Relaxed structures from a DFT study of the reaction O-SiH2(NEt2)* + H → O-SiH2* + HNEt2 (ligand's removal by a hydrogen atom; following O-H* + SiH2(NEt2)2 → O-SiH2(NEt2)* + HNEt2; the grafted Si is bonded to one O of the surface) on α-cristobalite SiO2(101) with 4.9 single silanols per nm²

They can include metastable forms and reference structures, such as a clean host or a free molecule. Learned potentials proposed many of the starting structures, and made any amorphous part.

A slab (H17O64Si33, net moment 1 μB), relaxed in r2SCAN+rVV10 with the first 40 atoms held:
114
Lattice="12.8567 0 0 -2.0524 12.6918 0 0 0 25" pbc="T T F"
H 7.08 2.814 6
H 3.353 5.987 6
H -0.375 9.16 6
H 8.755 12.333 6
H 1.73 0.184 6.474
H 10.859 3.357 6.474
H 7.132 6.53 6.474
H 3.405 9.703 6.474
O 5.86 1.102 7.332
O 2.133 4.275 7.332
O 11.262 7.448 7.332
O 7.535 10.621 7.332
Si 6.589 2.542 7.355
Si 2.862 5.715 7.355
Si -0.866 8.888 7.355
Si 8.264 12.061 7.355
Si 2.254 0.294 7.843
O 9.266 0.518 7.774
Si 11.383 3.467 7.843
O 5.539 3.691 7.774
Si 7.656 6.64 7.843
O 1.812 6.864 7.774
Si 3.929 9.813 7.843
O 10.942 10.037 7.774
O 0 2.816 7.898
O 9.129 5.989 7.898
O 5.402 9.162 7.898
O 1.675 12.335 7.898
Si 5.232 0.017 8.345
O 2.383 1.84 8.29
Si 1.505 3.19 8.345
O 11.512 5.013 8.29
Si 10.634 6.363 8.345
O 7.785 8.186 8.29
Si 6.907 9.536 8.345
O 4.058 11.358 8.29
O 7.806 2.577 8.414
O 4.078 5.75 8.414
O 0.351 8.923 8.414
O 9.48 12.096 8.414
Si 9.108 1.721 8.848
O 10.408 2.678 8.863
Si 5.377 4.891 8.854
O 6.679 5.847 8.863
Si 1.649 8.066 8.855
O 2.953 9.02 8.864
Si 10.776 11.238 8.851
O -0.774 12.188 8.865
O 5.266 0.628 9.84
O 1.535 3.833 9.823
O 10.667 7.013 9.819
O 6.91 10.167 9.831
O 8.938 1.151 10.347
O 5.191 4.307 10.35
O 10.535 10.668 10.342
O 1.449 7.508 10.36
O 0.119 2.137 11.234
O 9.188 5.354 11.207
Si 4.602 0.383 11.286
Si 0.877 3.568 11.266
Si 9.987 6.761 11.254
O 5.47 8.526 11.293
Si 6.265 9.937 11.29
O 1.742 11.67 11.264
O 3.592 1.601 11.609
O -0.159 4.758 11.607
O 8.976 7.968 11.593
O 5.269 11.16 11.64
Si 9.427 1.387 11.872
Si 5.67 4.519 11.884
Si 1.924 7.686 11.9
Si 11.05 10.846 11.865
O -0.338 10.201 12.01
O 10.889 0.762 12.132
O 7.147 3.914 12.125
O 3.397 7.073 12.116
O 9.551 2.955 12.235
O 5.779 6.085 12.25
O 2.03 9.244 12.329
O -1.658 12.404 12.267
O 5.747 0.387 12.433
Si 12.443 1.106 12.375
O 2.042 3.597 12.389
Si 8.69 4.315 12.354
O 11.145 6.755 12.384
Si 4.937 7.457 12.396
O 7.443 9.955 12.396
Si 1.179 10.615 12.36
Si 3.359 2.728 12.75
Si -0.396 5.888 12.746
O 8.357 0.641 12.82
O 4.63 3.724 12.837
O 0.877 6.881 12.836
Si 8.749 9.076 12.756
O 10.026 10.066 12.844
Si 5.072 12.296 12.775
O -0.181 1.795 13.835
O 8.913 5.011 13.812
O 1.296 11.342 13.816
O 5.093 8.079 13.886
H 0.726 1.759 14.17
O 3.006 2.001 14.165
H 9.816 4.965 14.158
O -0.756 5.171 14.164
H 5.991 8.202 14.218
O 8.412 8.34 14.166
O 4.968 11.617 14.229
H 3.36 1.115 14.301
H -0.382 4.299 14.329
H 8.711 7.43 14.276
H 1.815 10.882 14.494
Si 4.22 11.026 15.547
H 5.092 10.03 16.211
H 3.88 12.146 16.469
